Relaxed structures: P63/mmc MoS2(0001) on R-3m Al4C3(0001)

7 cells of MoS2(0001) on 7 of Al4C3(0001), with [5-1-40] along [41-50]; the film is strained by +4.9% and +4.9% in the plane and −2.0% along its normal. The learned potential PET-MAD placed the film on the substrate, for up to three pairs of terminations. DFT then relaxed up to 6 Å on each side of the interface, with the rest of the substrate held and the rest of the film rigid, and the same atoms of each slab alone.

The interface (84 Al, 63 C, 28 Mo and 56 S atoms), relaxed in r2SCAN+rVV10:
231
Lattice="-1.6652 8.6527 0 -6.6608 -5.7685 0 0 0 60.48" pbc="T T F"
Al -6.663 -3.85 6.629
Al -4.997 -0.966 6.629
Al -1.667 -0.966 6.629
Al -6.662 1.918 6.629
Al -3.332 1.918 6.629
Al -4.997 4.802 6.629
Al -1.667 4.802 6.629
C -4.997 -2.89 6.866
C -6.663 -0.005 6.866
C -3.332 -0.005 6.866
C -4.997 2.879 6.866
C -1.667 2.879 6.866
C -3.332 5.763 6.866
C -1.667 8.647 6.866
Al -4.994 -2.888 8.808
Al -6.659 -0.004 8.808
Al -3.329 -0.004 8.808
Al -8.324 2.881 8.808
Al -4.994 2.881 8.808
Al -1.663 2.881 8.808
Al -3.329 5.765 8.808
C -6.661 -3.849 9.814
C -4.996 -0.965 9.814
C -1.665 -0.965 9.814
C -6.661 1.919 9.814
C -3.33 1.919 9.814
C -4.996 4.804 9.814
C -1.665 4.804 9.814
Al -6.66 -1.928 10.796
Al -3.329 -1.928 10.796
Al -4.994 0.957 10.796
Al -1.664 0.957 10.796
Al -6.66 3.841 10.796
Al -3.329 3.841 10.796
Al -1.664 6.725 10.796
C -6.661 -1.923 12.705
C -3.33 -1.923 12.705
C -4.996 0.961 12.705
C -1.665 0.961 12.705
C -6.661 3.846 12.705
C -3.33 3.846 12.705
C -1.665 6.73 12.705
Al -6.661 -3.846 13.042
Al -4.996 -0.961 13.042
Al -1.665 -0.961 13.042
Al -6.661 1.923 13.042
Al -3.33 1.923 13.042
Al -4.996 4.807 13.042
Al -1.665 4.807 13.042
Al -6.661 -1.923 14.861
Al -3.33 -1.923 14.861
Al -4.996 0.961 14.861
Al -1.665 0.961 14.861
Al -6.661 3.846 14.861
Al -3.33 3.846 14.861
Al -1.665 6.73 14.861
C -6.661 -3.846 15.198
C -4.996 -0.961 15.198
C -1.665 -0.961 15.198
C -6.661 1.923 15.198
C -3.33 1.923 15.198
C -4.996 4.807 15.198
C -1.665 4.807 15.198
Al -6.661 -3.846 17.11
Al -4.996 -0.961 17.11
Al -1.665 -0.961 17.11
Al -6.661 1.923 17.11
Al -3.33 1.923 17.11
Al -4.996 4.807 17.11
Al -1.665 4.807 17.11
C -6.661 -1.923 18.101
C -3.33 -1.923 18.101
C -4.996 0.961 18.101
C -1.665 0.961 18.101
C -6.661 3.846 18.101
C -3.33 3.846 18.101
C -1.665 6.73 18.101
Al -4.996 -2.884 19.092
Al -6.661 0 19.092
Al -3.33 0 19.092
Al 0 0 19.092
Al -4.996 2.884 19.092
Al -1.665 2.884 19.092
Al -3.33 5.768 19.092
C -4.996 -2.884 21.004
C -6.661 0 21.004
C -3.33 0 21.004
C 0 0 21.004
C -4.996 2.884 21.004
C -1.665 2.884 21.004
C -3.33 5.768 21.004
Al -6.661 -1.923 21.342
Al -3.33 -1.923 21.342
Al -4.996 0.961 21.342
Al -1.665 0.961 21.342
Al -6.661 3.846 21.342
Al -3.33 3.846 21.342
Al -1.665 6.73 21.342
Al -4.996 -2.884 23.16
Al -6.661 0 23.16
Al -3.33 0 23.16
Al 0 0 23.16
Al -4.996 2.884 23.16
Al -1.665 2.884 23.16
Al -3.33 5.768 23.16
C -6.661 -1.923 23.497
C -3.33 -1.923 23.497
C -4.996 0.961 23.497
C -1.665 0.961 23.497
C -6.661 3.846 23.497
C -3.33 3.846 23.497
C -1.665 6.73 23.497
Al -6.657 -1.921 25.415
Al -3.326 -1.918 25.414
Al -4.998 0.967 25.415
Al -1.666 0.963 25.413
Al -3.331 3.841 25.414
Al -6.667 3.85 25.414
Al -1.669 6.728 25.415
C -4.997 -2.88 26.396
C -6.662 0.002 26.399
C -3.327 0.002 26.394
C -0.003 0.006 26.394
C -4.998 2.884 26.396
C -1.669 2.882 26.394
C -3.329 5.77 26.396
Al -6.673 -3.839 27.411
Al -1.659 -0.951 27.412
Al -4.983 -0.95 27.403
Al -6.675 1.932 27.402
Al -3.329 1.914 27.413
Al -4.996 4.809 27.391
Al -1.666 4.795 27.403
C -6.671 -3.83 29.346
C -4.989 -0.951 29.337
C -1.655 -0.956 29.347
C -6.673 1.93 29.336
C -3.338 1.915 29.348
C -4.997 4.811 29.324
C -1.665 4.802 29.337
Al -6.662 -5.745 29.65
Al -5.003 -2.87 29.589
Al -6.666 0.008 29.587
Al -5.006 2.886 29.592
Al -3.328 5.776 29.593
Al -3.325 -0.002 29.657
Al -1.685 2.89 29.652
S -6.442 -5.06 32.627
S -5.97 -1.752 32.631
S -2.897 -0.484 32.625
S -5.474 1.568 32.632
S -2.374 2.809 32.626
S -1.935 6.103 32.63
S -5.016 4.859 32.657
Mo -4.071 -2.008 34.142
Mo -0.98 -0.778 34.136
Mo -6.68 0.05 34.129
Mo -3.584 1.296 34.136
Mo -0.488 2.514 34.137
Mo -6.202 3.339 34.143
Mo -3.106 4.588 34.141
S -6.444 -5.041 35.64
S -5.971 -1.734 35.642
S -2.881 -0.493 35.639
S -5.489 1.556 35.642
S -2.389 2.8 35.64
S -1.919 6.097 35.641
S -5.014 4.858 35.65
S -4.064 -2.008 38.72
S -0.972 -0.772 38.72
S -6.681 0.052 38.72
S -3.589 1.288 38.72
S -0.496 2.524 38.72
S -6.205 3.349 38.72
S -3.113 4.585 38.72
Mo -6.444 -5.029 40.234
Mo -5.968 -1.733 40.234
Mo -2.876 -0.497 40.234
Mo -5.492 1.563 40.234
Mo -2.4 2.799 40.234
Mo -5.016 4.859 40.234
Mo -1.924 6.096 40.234
S -4.066 -2.009 41.747
S -0.973 -0.773 41.747
S -6.682 0.051 41.747
S -3.59 1.287 41.747
S -0.497 2.523 41.747
S -6.207 3.347 41.747
S -3.114 4.583 41.747
S -6.447 -5.031 44.798
S -5.971 -1.735 44.798
S -2.878 -0.499 44.798
S -5.495 1.562 44.798
S -2.403 2.798 44.798
S -5.019 4.858 44.798
S -1.927 6.094 44.798
Mo -4.067 -2.01 46.311
Mo -0.975 -0.774 46.311
Mo -6.684 0.05 46.311
Mo -3.591 1.286 46.311
Mo -0.499 2.522 46.311
Mo -6.208 3.347 46.311
Mo -3.116 4.583 46.311
S -6.447 -5.033 47.826
S -5.971 -1.737 47.826
S -2.878 -0.501 47.826
S -5.495 1.56 47.826
S -2.403 2.796 47.826
S -5.019 4.856 47.826
S -1.927 6.092 47.826
S -4.062 -2.006 50.873
S -0.97 -0.77 50.873
S -6.679 0.054 50.873
S -3.586 1.29 50.873
S -0.494 2.526 50.873
S -6.203 3.35 50.873
S -3.111 4.587 50.873
Mo -6.441 -5.029 52.387
Mo -5.966 -1.732 52.387
Mo -2.873 -0.496 52.387
Mo -5.49 1.564 52.387
Mo -2.397 2.8 52.387
Mo -5.014 4.86 52.387
Mo -1.921 6.096 52.387
S -4.062 -2.008 53.9
S -0.969 -0.772 53.9
S -6.679 0.052 53.9
S -3.586 1.289 53.9
S -0.494 2.525 53.9
S -6.203 3.349 53.9
S -3.11 4.585 53.9

The strained slab of P63/mmc MoS2(0001) alone (28 Mo and 56 S atoms), relaxed in r2SCAN+rVV10:
84
Lattice="-1.6652 8.6527 0 -6.6608 -5.7685 0 0 0 34.56" pbc="T T F"
S -6.446 -5.021 6.647
S -5.97 -1.725 6.647
S -2.878 -0.489 6.647
S -5.495 1.571 6.647
S -2.402 2.807 6.647
S -5.019 4.868 6.647
S -1.926 6.104 6.647
Mo -4.067 -1.999 8.155
Mo -0.974 -0.763 8.155
Mo -6.684 0.061 8.155
Mo -3.591 1.297 8.155
Mo -0.498 2.534 8.155
Mo -6.208 3.357 8.155
Mo -3.115 4.594 8.155
S -6.446 -5.021 9.664
S -5.97 -1.725 9.664
S -2.878 -0.489 9.664
S -5.494 1.571 9.664
S -2.402 2.807 9.664
S -5.019 4.867 9.664
S -1.926 6.103 9.664
S -4.066 -2.008 12.726
S -0.974 -0.772 12.726
S -6.683 0.052 12.726
S -3.59 1.289 12.726
S -0.498 2.525 12.726
S -6.207 3.349 12.726
S -3.114 4.585 12.726
Mo -6.445 -5.029 14.24
Mo -5.97 -1.733 14.24
Mo -2.877 -0.497 14.24
Mo -5.494 1.563 14.24
Mo -2.401 2.8 14.24
Mo -5.018 4.86 14.24
Mo -1.926 6.096 14.24
S -4.067 -2.009 15.753
S -0.975 -0.773 15.753
S -6.684 0.051 15.753
S -3.591 1.287 15.753
S -0.499 2.523 15.753
S -6.208 3.348 15.753
S -3.116 4.584 15.753
S -6.448 -5.03 18.804
S -5.972 -1.734 18.804
S -2.88 -0.498 18.804
S -5.497 1.562 18.804
S -2.404 2.798 18.804
S -5.021 4.858 18.804
S -1.928 6.094 18.804
Mo -4.069 -2.01 20.317
Mo -0.976 -0.774 20.317
Mo -6.686 0.051 20.317
Mo -3.593 1.287 20.317
Mo -0.5 2.523 20.317
Mo -6.21 3.347 20.317
Mo -3.117 4.583 20.317
S -6.448 -5.033 21.832
S -5.973 -1.736 21.832
S -2.88 -0.5 21.832
S -5.497 1.56 21.832
S -2.404 2.796 21.832
S -5.021 4.856 21.832
S -1.928 6.092 21.832
S -4.064 -2.006 24.879
S -0.971 -0.77 24.879
S -6.68 0.054 24.879
S -3.588 1.291 24.879
S -0.495 2.527 24.879
S -6.205 3.351 24.879
S -3.112 4.587 24.879
Mo -6.443 -5.028 26.393
Mo -5.967 -1.732 26.393
Mo -2.875 -0.496 26.393
Mo -5.491 1.564 26.393
Mo -2.399 2.8 26.393
Mo -5.016 4.86 26.393
Mo -1.923 6.097 26.393
S -4.063 -2.007 27.906
S -0.971 -0.771 27.906
S -6.68 0.053 27.906
S -3.588 1.289 27.906
S -0.495 2.525 27.906
S -6.204 3.349 27.906
S -3.112 4.585 27.906
